Relaxed structures from a DFT study of Cl substituting for Ru at the coincidence interface of RuAl(110) with Si-terminated 3C-SiC(111)

They can include metastable forms and reference structures, such as a clean host or a free molecule. Learned potentials proposed many of the starting structures, and made any amorphous part.

A periodic cell (Al78C80ClRu77Si80), relaxed in r2SCAN with the first 66 atoms held:
316
Lattice="-8.9482 8.4365 0 -5.9655 -12.6547 0 -0.5415 -0.1772 22.9711" pbc="T T T"
Si -8.289 -10.577 20.204
Si -5.266 -9.76 20.234
Si -10.53 -8.459 20.198
Si -4.512 -6.818 20.2
Si -12.781 -6.377 20.186
Si -9.772 -5.571 20.23
Si -6.78 -4.674 20.187
Si -14.988 -4.277 20.176
Si -3.815 -3.89 20.176
Si -11.979 -3.455 20.225
Si -9.026 -2.583 20.207
Si -6.049 -1.75 20.206
Si -3.044 -0.958 20.249
Si -11.249 -0.465 20.199
Si -8.294 0.38 20.213
Si -5.274 1.254 20.211
Si -10.504 2.497 20.154
Si -7.533 3.328 20.23
Si -9.776 5.386 20.202
Si -7.515 -7.658 20.253
C -7.003 -9.369 20.807
C -9.242 -7.257 20.842
C -3.278 -5.556 20.793
C -11.516 -5.171 20.834
C -8.513 -4.281 20.769
C -5.529 -3.414 20.829
C -2.553 -2.675 20.818
C -10.742 -2.168 20.755
C -12.961 -0.067 20.777
C -10.011 0.809 20.804
C -7.011 1.589 20.839
C -9.258 3.713 20.79
C -6.299 4.602 20.774
C -8.579 6.693 20.828
C -6.235 -6.356 20.936
C -13.73 -3.068 20.883
C -7.768 -1.312 20.882
C -4.812 -0.457 20.858
C -1.851 0.372 20.894
C -4.04 2.533 20.858
Ru -6.372 -0.106 22.499
Ru -6.388 -4.475 22.636
Ru -15.377 -4.432 22.608
Ru -3.488 -0.151 22.619
Ru -9.481 -8.559 22.699
Ru -6.478 -8.618 22.744
Ru -3.326 -4.41 22.695
Ru -9.369 -4.341 22.678
Ru -9.439 -0.077 22.74
Al -11.008 1.851 22.734
Al -10.937 -6.439 22.801
Ru -12.351 -4.352 22.76
Al -4.968 -2.362 22.795
Al -2.024 -2.256 22.817
Al -10.909 -2.214 22.808
Al -7.884 -2.237 22.832
Al -7.847 1.945 22.787
Ru -6.439 4.141 22.818
Al -7.944 6.161 22.79
Al -7.885 -10.7 22.891
Al -7.975 -6.51 22.857
Al -4.991 -6.472 22.894
Al -13.923 -2.303 22.874
Ru -12.575 -0.149 22.872
Al -4.851 2.02 22.853
Ru -9.382 3.953 22.886
Al -7.369 -4.186 1.841
Al -4.386 -4.198 1.837
Ru -5.879 -2.084 1.841
Ru -8.901 2.172 1.823
Ru -8.887 6.33 1.837
Ru -5.896 -10.548 1.907
Al -10.315 -8.411 1.895
Al -7.417 -8.411 1.853
Al -4.437 -8.422 1.944
Ru -11.86 -6.302 1.896
Ru -8.893 -6.275 1.89
Ru -5.908 -6.301 1.928
Al -13.357 -4.204 1.904
Al -10.39 -4.179 1.921
Ru -11.861 -2.07 1.889
Ru -8.866 -2.095 1.865
Ru -2.931 -2.052 1.868
Al -10.327 0.014 1.903
Al -7.373 0.024 1.862
Al -4.417 0.021 1.866
Al -1.4 0.007 1.9
Ru -11.857 2.112 1.901
Ru -5.88 2.125 1.855
Ru -2.895 2.098 1.906
Al -10.451 4.261 1.947
Al -7.374 4.25 1.96
Ru -5.846 -8.427 3.929
Ru -5.914 4.229 3.936
Al -7.356 -10.534 4.029
Ru -8.869 -8.431 3.996
Al -10.373 -6.315 4.015
Al -7.381 -6.309 4.007
Al -4.383 -6.301 4.034
Ru -14.841 -4.207 4.003
Ru -11.868 -4.208 4.002
Ru -8.866 -4.222 4.001
Ru -5.879 -4.189 3.967
Ru -2.935 -4.187 3.999
Al -13.339 -2.102 4.037
Al -10.364 -2.098 4.002
Al -7.388 -2.093 3.991
Al -4.387 -2.064 4.005
Al -1.43 -2.078 3.998
Ru -11.844 0.024 4.013
Ru -8.875 0.028 3.979
Ru -5.901 0.02 3.968
Ru -2.903 0.046 4.024
Al -10.364 2.136 4.012
Al -7.417 2.13 3.984
Al -4.41 2.124 4.013
Ru -8.906 4.243 3.989
Al -7.405 6.342 4.003
Al -10.499 -8.425 5.944
Al -7.2 -8.424 5.859
Al -7.412 4.234 6.04
Al -4.393 -8.41 6.098
Ru -11.876 -6.317 6.121
Al -13.361 -4.207 6.1
Al -10.353 -4.219 6.071
Al -7.382 -4.197 6.072
Al -4.379 -4.193 6.106
Ru -11.857 -2.083 6.148
Ru -8.895 -2.091 6.105
Ru -5.878 -2.092 6.1
Al -10.375 0.027 6.115
Al -7.402 0.018 6.078
Al -4.388 0.021 6.085
Al -1.413 0.016 6.131
Ru -11.846 2.145 6.149
Ru -8.896 2.142 6.144
Ru -5.92 2.126 6.1
Al -10.374 4.237 6.117
Ru -8.893 6.333 6.143
Ru -5.885 -10.526 6.188
Ru -8.839 -6.38 6.15
Ru -5.889 -6.301 6.152
Ru -2.885 -2.09 6.152
Ru -2.88 2.178 6.178
Cl -8.497 -8.373 7.776
Al -7.415 -2.089 8.142
Al -4.5 2.017 8.138
Ru -5.909 4.244 8.146
Ru -5.979 -8.378 8.247
Al -10.415 -6.221 8.191
Ru -11.845 -4.175 8.172
Ru -8.877 -4.218 8.174
Ru -5.87 -4.172 8.191
Al -4.36 -2.114 8.242
Al -10.388 -2.041 8.246
Ru -8.89 0.048 8.208
Ru -5.889 -0.034 8.155
Al -7.376 2.108 8.25
Ru -8.847 4.251 8.243
Al -7.292 -10.719 8.311
Al -4.409 -6.284 8.284
Al -7.277 -6.143 8.308
Ru -14.81 -4.287 8.252
Ru -2.88 -4.191 8.278
Al -13.323 -2.078 8.29
Al -1.404 -2.111 8.338
Ru -2.92 -0.029 8.274
Ru -11.923 0.088 8.255
Al -10.361 2.141 8.318
Al -7.368 6.351 8.288
Al -10.34 -8.438 10.091
Al -13.206 -4.163 10.203
Al -7.471 -4.151 10.189
Al -4.479 -4.201 10.167
Al -10.321 -4.093 10.195
Al -7.285 0.046 10.201
Al -10.407 0.074 10.23
Al -10.249 4.201 10.233
Al -7.34 4.241 10.215
Al -4.443 -8.453 10.284
Ru -5.959 -2.102 10.266
Ru -8.841 -2.049 10.302
Al -4.46 -0.111 10.285
Al -1.448 -0.002 10.27
Ru -5.725 2.11 10.329
Ru -5.843 -10.609 10.393
Al -7.34 -8.632 10.354
Ru -11.773 -6.353 10.367
Ru -2.959 2.083 10.351
Ru -8.973 -6.303 10.456
Ru -11.809 -2.059 10.465
Ru -8.78 2.074 10.544
Ru -11.979 2.197 10.641
Ru -6.112 -6.321 10.804
Ru -8.788 6.497 10.778
Ru -2.874 -2.286 10.858
Si -10.411 2.405 12.535
Si -8.318 -10.526 12.612
Si -5.375 -9.769 12.599
Si -4.514 -6.828 12.604
Si -12.753 -6.385 12.56
Si -9.791 -5.505 12.601
Si -15.013 -4.177 12.623
Si -12.013 -3.286 12.625
Si -9.056 -2.533 12.623
Si -6.082 -1.65 12.579
Si -11.33 -0.581 12.639
Si -5.373 1.328 12.622
Si -7.635 3.243 12.621
Si -10.609 -8.501 12.652
Si -7.589 -7.559 12.691
Si -6.8 -4.626 12.674
Si -3.861 -3.776 12.655
Si -3.131 -0.775 12.711
Si -8.349 0.482 12.658
Si -9.817 5.434 12.67
C -3.29 -5.505 13.133
C -6.286 -6.339 13.219
C -11.534 -5.058 13.206
C -2.596 -2.517 13.219
C -8.54 6.729 13.175
C -7.084 -9.266 13.297
C -9.339 -7.206 13.264
C -8.544 -4.244 13.277
C -5.567 -3.369 13.29
C -13.76 -2.982 13.327
C -7.806 -1.25 13.273
C -4.853 -0.384 13.294
C -13.054 -0.073 13.28
C -1.835 0.432 13.288
C -10.091 0.742 13.314
C -4.083 2.516 13.344
C -9.335 3.761 13.307
C -6.373 4.574 13.26
C -10.742 -2.169 13.412
C -7.075 1.649 13.391
Si -3.306 -5.538 15.107
Si -11.532 -5.088 15.134
Si -8.549 6.708 15.134
Si -7.069 -9.293 15.181
Si -9.304 -7.207 15.18
Si -6.29 -6.365 15.165
Si -8.546 -4.246 15.169
Si -5.568 -3.391 15.168
Si -13.769 -2.983 15.187
Si -2.604 -2.546 15.164
Si -10.769 -2.153 15.235
Si -7.806 -1.276 15.168
Si -4.837 -0.415 15.177
Si -13.031 -0.056 15.164
Si -1.839 0.412 15.179
Si -10.053 0.778 15.181
Si -7.063 1.657 15.223
Si -4.075 2.51 15.208
Si -9.313 3.754 15.173
Si -6.334 4.591 15.154
C -5.041 -5.103 15.741
C -6.557 -10.991 15.802
C -8.789 -8.882 15.827
C -5.806 -8.05 15.799
C -11.045 -6.785 15.767
C -8.032 -5.949 15.773
C -13.275 -4.692 15.768
C -10.276 -3.859 15.821
C -7.295 -2.983 15.79
C -4.321 -2.125 15.783
C -12.519 -1.735 15.82
C -1.337 -1.304 15.761
C -9.524 -0.888 15.835
C -6.555 -0.034 15.835
C -3.566 0.811 15.822
C -11.788 1.221 15.771
C -8.813 2.065 15.806
C -5.812 2.923 15.824
C -11.052 4.187 15.753
C -8.062 5.021 15.776
Si -6.551 -10.996 17.689
Si -8.784 -8.883 17.712
Si -5.795 -8.063 17.702
Si -11.034 -6.792 17.673
Si -8.03 -5.957 17.687
Si -5.045 -5.114 17.655
Si -13.264 -4.69 17.67
Si -10.274 -3.853 17.707
Si -7.291 -2.991 17.681
Si -4.315 -2.147 17.684
Si -12.508 -1.735 17.7
Si -1.334 -1.318 17.68
Si -9.524 -0.884 17.699
Si -6.549 -0.032 17.71
Si -3.564 0.807 17.706
Si -11.773 1.213 17.667
Si -8.789 2.059 17.685
Si -5.802 2.925 17.697
Si -11.038 4.172 17.661
Si -8.049 5.007 17.678
C -8.281 -10.59 18.323
C -5.289 -9.766 18.323
C -10.52 -8.47 18.303
C -7.514 -7.631 18.34
C -4.552 -6.795 18.302
C -12.778 -6.377 18.292
C -9.771 -5.551 18.319
C -6.774 -4.694 18.285
C -15.009 -4.263 18.291
C -3.818 -3.844 18.278
C -12.019 -3.441 18.314
C -9.011 -2.581 18.315
C -6.041 -1.73 18.32
C -3.067 -0.896 18.335
C -11.258 -0.469 18.294
C -8.28 0.372 18.325
C -5.289 1.233 18.327
C -10.528 2.478 18.272
C -7.537 3.313 18.313
C -9.783 5.425 18.289

A periodic cell (Al78C80ClRu77Si80), relaxed in r2SCAN with the first 66 atoms held:
316
Lattice="-8.9482 8.4365 0 -5.9655 -12.6547 0 -0.5415 -0.1772 22.9711" pbc="T T T"
Si -8.289 -10.577 20.204
Si -5.266 -9.76 20.234
Si -10.53 -8.459 20.198
Si -4.512 -6.818 20.2
Si -12.781 -6.377 20.186
Si -9.772 -5.571 20.23
Si -6.78 -4.674 20.187
Si -14.988 -4.277 20.176
Si -3.815 -3.89 20.176
Si -11.979 -3.455 20.225
Si -9.026 -2.583 20.207
Si -6.049 -1.75 20.206
Si -3.044 -0.958 20.249
Si -11.249 -0.465 20.199
Si -8.294 0.38 20.213
Si -5.274 1.254 20.211
Si -10.504 2.497 20.154
Si -7.533 3.328 20.23
Si -9.776 5.386 20.202
Si -7.515 -7.658 20.253
C -7.003 -9.369 20.807
C -9.242 -7.257 20.842
C -3.278 -5.556 20.793
C -11.516 -5.171 20.834
C -8.513 -4.281 20.769
C -5.529 -3.414 20.829
C -2.553 -2.675 20.818
C -10.742 -2.168 20.755
C -12.961 -0.067 20.777
C -10.011 0.809 20.804
C -7.011 1.589 20.839
C -9.258 3.713 20.79
C -6.299 4.602 20.774
C -8.579 6.693 20.828
C -6.235 -6.356 20.936
C -13.73 -3.068 20.883
C -7.768 -1.312 20.882
C -4.812 -0.457 20.858
C -1.851 0.372 20.894
C -4.04 2.533 20.858
Ru -6.372 -0.106 22.499
Ru -6.388 -4.475 22.636
Ru -15.377 -4.432 22.608
Ru -3.488 -0.151 22.619
Ru -9.481 -8.559 22.699
Ru -6.478 -8.618 22.744
Ru -3.326 -4.41 22.695
Ru -9.369 -4.341 22.678
Ru -9.439 -0.077 22.74
Al -11.008 1.851 22.734
Al -10.937 -6.439 22.801
Ru -12.351 -4.352 22.76
Al -4.968 -2.362 22.795
Al -2.024 -2.256 22.817
Al -10.909 -2.214 22.808
Al -7.884 -2.237 22.832
Al -7.847 1.945 22.787
Ru -6.439 4.141 22.818
Al -7.944 6.161 22.79
Al -7.885 -10.7 22.891
Al -7.975 -6.51 22.857
Al -4.991 -6.472 22.894
Al -13.923 -2.303 22.874
Ru -12.575 -0.149 22.872
Al -4.851 2.02 22.853
Ru -9.382 3.953 22.886
Al -7.376 -4.185 1.824
Al -4.392 -4.204 1.826
Ru -8.874 -2.086 1.85
Ru -5.885 -2.086 1.83
Al -4.431 0.019 1.846
Ru -8.906 2.177 1.817
Ru -8.893 6.316 1.832
Ru -5.915 -10.548 1.903
Al -10.327 -8.412 1.904
Al -7.424 -8.41 1.861
Ru -11.868 -6.308 1.891
Ru -8.905 -6.272 1.883
Ru -5.923 -6.304 1.924
Al -13.372 -4.205 1.889
Al -10.413 -4.172 1.902
Ru -11.88 -2.059 1.881
Ru -2.938 -2.064 1.856
Al -10.338 0.019 1.901
Al -7.38 0.028 1.857
Al -1.407 -0.002 1.881
Ru -11.872 2.103 1.9
Ru -5.883 2.126 1.851
Ru -2.902 2.098 1.905
Al -4.485 -8.421 1.98
Al -7.361 4.244 1.987
Al -10.458 4.252 1.951
Ru -8.894 -4.194 3.95
Ru -5.892 -4.19 3.939
Al -7.386 -10.54 4.027
Ru -8.88 -8.424 3.988
Ru -5.94 -8.422 4.014
Al -10.393 -6.309 3.997
Al -7.412 -6.302 4.003
Al -4.418 -6.318 4.028
Ru -14.869 -4.218 3.983
Ru -11.904 -4.201 3.977
Ru -2.958 -4.202 3.996
Al -13.391 -2.087 4.01
Al -10.392 -2.083 3.974
Al -7.398 -2.084 3.965
Al -4.401 -2.081 3.984
Al -1.449 -2.1 3.994
Ru -11.878 0.026 4.009
Ru -8.891 0.033 3.969
Ru -5.909 0.019 3.956
Ru -2.925 0.012 3.98
Al -10.383 2.132 4.013
Al -7.428 2.131 3.973
Al -4.418 2.121 4.001
Ru -8.918 4.232 4
Ru -5.897 4.228 3.992
Al -7.425 6.331 3.986
Al -10.414 -4.197 6.018
Al -7.397 -4.192 5.999
Al -10.389 -8.428 6.073
Al -7.401 -8.427 6.106
Al -4.439 -8.408 6.108
Ru -11.915 -6.314 6.085
Ru -8.898 -6.316 6.079
Ru -5.918 -6.311 6.124
Al -13.406 -4.203 6.079
Al -4.424 -4.207 6.096
Ru -11.909 -2.072 6.089
Ru -8.92 -2.088 6.071
Ru -5.892 -2.094 6.059
Al -10.397 0.029 6.093
Al -7.422 0.014 6.065
Al -4.418 0.011 6.073
Al -1.449 0.006 6.105
Ru -11.886 2.14 6.146
Ru -8.912 2.133 6.135
Ru -5.941 2.118 6.072
Ru -2.922 2.103 6.104
Al -10.41 4.227 6.111
Al -7.429 4.226 6.064
Ru -8.924 6.33 6.13
Ru -5.918 -10.532 6.155
Ru -2.928 -2.1 6.154
Al -7.404 -2.078 8.035
Al -10.394 -6.339 8.127
Ru -11.892 -4.197 8.125
Ru -8.911 -4.226 8.079
Al -10.445 -2.07 8.117
Al -4.457 2.111 8.098
Ru -5.955 4.241 8.144
Ru -8.902 -8.446 8.167
Ru -5.918 -8.396 8.25
Al -7.434 -6.376 8.217
Ru -14.887 -4.234 8.22
Ru -5.983 -4.233 8.154
Al -13.349 -2.077 8.25
Ru -8.921 0.029 8.228
Ru -5.923 -0.002 8.153
Ru -2.964 -0.043 8.247
Ru -11.902 0.073 8.239
Al -7.403 2.135 8.23
Ru -8.902 4.251 8.23
Al -7.439 6.355 8.248
Al -7.416 -10.56 8.25
Al -4.445 -6.295 8.277
Ru -2.953 -4.183 8.272
Al -4.466 -2.125 8.252
Al -1.452 -2.1 8.329
Al -10.395 2.164 8.293
Al -10.425 -8.397 10.098
Al -7.453 -4.402 10.091
Al -10.442 -4.251 10.077
Al -4.594 -4.177 10.144
Al -7.456 -8.532 10.189
Al -13.294 -4.148 10.153
Al -1.495 0.046 10.244
Al -10.523 0.215 10.235
Al -7.277 0.156 10.189
Al -10.294 4.23 10.216
Al -7.39 4.239 10.191
Al -4.451 -8.438 10.27
Ru -11.895 -6.33 10.32
Ru -6.172 -2.129 10.322
Al -4.499 -0.141 10.261
Ru -5.721 2.116 10.327
Ru -3.021 2.095 10.347
Ru -5.865 -10.566 10.372
Ru -9.053 -6.282 10.356
Ru -11.767 -2.094 10.401
Ru -8.797 2.067 10.546
Ru -12.01 2.285 10.67
Ru -8.877 6.474 10.719
Ru -6.085 -6.375 10.834
Cl -8.665 -2.309 10.831
Ru -2.992 -2.27 10.814
Si -10.397 2.418 12.538
Si -8.284 -10.534 12.597
Si -5.351 -9.775 12.584
Si -4.489 -6.837 12.615
Si -12.721 -6.382 12.553
Si -9.739 -5.502 12.559
Si -14.988 -4.175 12.601
Si -3.829 -3.785 12.649
Si -11.967 -3.303 12.58
Si -6.024 -1.659 12.627
Si -11.292 -0.556 12.632
Si -5.337 1.34 12.622
Si -7.599 3.259 12.616
Si -10.558 -8.493 12.659
Si -7.567 -7.586 12.651
Si -6.74 -4.621 12.663
Si -3.104 -0.771 12.693
Si -8.315 0.518 12.676
Si -9.787 5.442 12.666
Si -8.973 -2.509 12.971
C -3.267 -5.508 13.143
C -6.266 -6.349 13.211
C -11.487 -5.055 13.195
C -2.568 -2.517 13.207
C -8.507 6.735 13.164
C -7.054 -9.278 13.289
C -9.297 -7.199 13.276
C -8.485 -4.243 13.3
C -5.52 -3.375 13.32
C -13.715 -2.986 13.302
C -7.745 -1.218 13.349
C -4.818 -0.374 13.303
C -13.017 -0.084 13.274
C -1.804 0.427 13.282
C -10.061 0.756 13.329
C -4.047 2.519 13.346
C -9.306 3.768 13.303
C -6.334 4.581 13.256
C -10.707 -2.157 13.403
C -7.039 1.664 13.397
Si -3.289 -5.538 15.111
Si -11.505 -5.09 15.12
Si -8.528 6.712 15.127
Si -7.046 -9.3 15.17
Si -9.282 -7.208 15.174
Si -6.271 -6.372 15.156
Si -8.507 -4.258 15.204
Si -5.536 -3.398 15.189
Si -13.741 -2.989 15.169
Si -2.586 -2.545 15.161
Si -7.757 -1.252 15.229
Si -4.806 -0.409 15.187
Si -13.007 -0.058 15.16
Si -1.813 0.41 15.172
Si -10.031 0.787 15.192
Si -7.035 1.67 15.23
Si -4.047 2.513 15.209
Si -9.291 3.759 15.169
Si -6.307 4.597 15.151
Si -10.749 -2.148 15.254
C -5.024 -5.111 15.749
C -6.53 -10.995 15.793
C -8.763 -8.882 15.828
C -5.784 -8.056 15.791
C -11.021 -6.781 15.767
C -8.006 -5.957 15.783
C -13.249 -4.692 15.762
C -10.25 -3.857 15.82
C -7.265 -2.98 15.812
C -4.299 -2.121 15.792
C -12.496 -1.737 15.814
C -1.317 -1.305 15.758
C -9.501 -0.882 15.845
C -3.538 0.815 15.825
C -11.77 1.22 15.773
C -8.79 2.07 15.808
C -5.786 2.931 15.826
C -11.034 4.187 15.75
C -8.04 5.024 15.771
C -6.518 -0.014 15.859
Si -6.535 -10.998 17.683
Si -8.768 -8.884 17.711
Si -5.782 -8.065 17.698
Si -11.021 -6.791 17.671
Si -8.016 -5.96 17.694
Si -5.034 -5.118 17.659
Si -13.251 -4.691 17.665
Si -10.261 -3.854 17.711
Si -7.274 -2.99 17.698
Si -4.299 -2.145 17.69
Si -12.495 -1.737 17.7
Si -1.321 -1.319 17.678
Si -9.512 -0.881 17.71
Si -6.528 -0.023 17.727
Si -3.546 0.809 17.709
Si -11.762 1.213 17.669
Si -8.776 2.063 17.688
Si -5.786 2.93 17.698
Si -11.026 4.173 17.66
Si -8.036 5.009 17.675
C -8.265 -10.59 18.322
C -5.277 -9.767 18.319
C -10.506 -8.467 18.303
C -7.501 -7.632 18.34
C -4.542 -6.798 18.303
C -12.766 -6.377 18.291
C -9.759 -5.55 18.319
C -6.762 -4.696 18.291
C -14.996 -4.264 18.289
C -3.808 -3.845 18.277
C -12.007 -3.442 18.312
C -9 -2.58 18.317
C -6.027 -1.726 18.325
C -3.054 -0.895 18.337
C -11.248 -0.469 18.294
C -8.267 0.376 18.327
C -5.272 1.24 18.332
C -10.518 2.478 18.271
C -7.525 3.315 18.312
C -9.772 5.425 18.287
